Relaxed structures: SnSe2 on PtS2

In the stack, the two sheets are strained by up to about 3% to share a cell.

The stack (Pt16S32Se26Sn13), relaxed in r2SCAN+rVV10:
87
Lattice="13.9389 0 0 -6.9694 12.0714 0 0 0 23.0018" pbc="T T F"
S 0.006 2.013 6.961
S 3.496 2.006 6.973
S 6.973 2.013 6.978
S 10.451 2.021 6.966
S -1.74 5.042 6.972
S 1.746 5.029 6.975
S 5.228 5.027 6.979
S 8.711 5.039 6.977
S -0.003 8.048 6.981
S 3.475 8.041 6.976
S 6.963 8.044 6.975
S -3.484 8.051 6.979
S -5.222 11.058 6.968
S -1.736 11.061 6.98
S 1.735 11.064 6.975
S 5.219 11.061 6.963
Pt 10.451 0.005 8.233
Pt -1.738 3.023 8.229
Pt 1.748 3.013 8.237
Pt 8.714 3.024 8.244
Pt -3.483 6.041 8.249
Pt 0.003 6.036 8.248
Pt 5.219 9.053 8.24
Pt 8.708 9.051 8.245
Pt -3.482 12.065 8.243
Pt 6.968 12.069 8.224
Pt 6.97 0.001 8.251
Pt 5.231 3.015 8.25
Pt 3.484 6.033 8.251
Pt 6.967 6.037 8.252
Pt -1.742 9.053 8.255
Pt 1.738 9.054 8.25
S 1.739 0.992 9.494
S 5.226 1.003 9.52
S 8.717 1.019 9.509
S 12.201 1.014 9.482
S 0.013 4.015 9.5
S 3.489 4.014 9.517
S 6.973 4.027 9.523
S 10.466 4.029 9.506
S -1.737 7.039 9.522
S 1.746 7.04 9.522
S 5.221 7.044 9.521
S 8.707 7.041 9.521
S -3.494 10.054 9.517
S -0.001 10.064 9.524
S 3.479 10.072 9.505
S 6.954 10.06 9.498
Se 12.103 0.781 12.882
Se 1.915 1.736 12.871
Se 5.664 2.65 12.852
Se 9.412 3.561 12.861
Se -0.779 4.508 12.867
Se 2.987 5.443 12.855
Se 6.751 6.357 12.853
Se -3.442 7.288 12.855
Se 0.308 8.217 12.854
Se 4.078 9.14 12.862
Se 7.835 10.079 12.869
Se -2.367 11.01 12.856
Se 1.38 11.917 12.86
Sn 0.312 0.17 14.438
Sn 4.067 1.101 14.426
Sn 7.814 2.029 14.423
Sn 11.564 2.957 14.436
Sn 1.384 3.887 14.43
Sn 5.137 4.812 14.422
Sn 8.883 5.741 14.423
Sn -1.301 6.671 14.422
Sn 2.456 7.596 14.422
Sn 6.207 8.523 14.428
Sn -3.978 9.455 14.425
Sn -0.225 10.385 14.42
Sn 3.525 11.31 14.434
Se 6.213 0.483 15.987
Se 9.956 1.408 15.993
Se -0.227 2.339 15.995
Se 3.532 3.269 15.99
Se 7.277 4.195 15.989
Se -2.915 5.125 15.991
Se 0.842 6.049 15.987
Se 4.601 6.975 15.989
Se 8.351 7.907 15.989
Se -1.835 8.84 15.986
Se 1.92 9.758 15.989
Se 5.671 10.689 15.994
Se -4.512 11.625 15.991
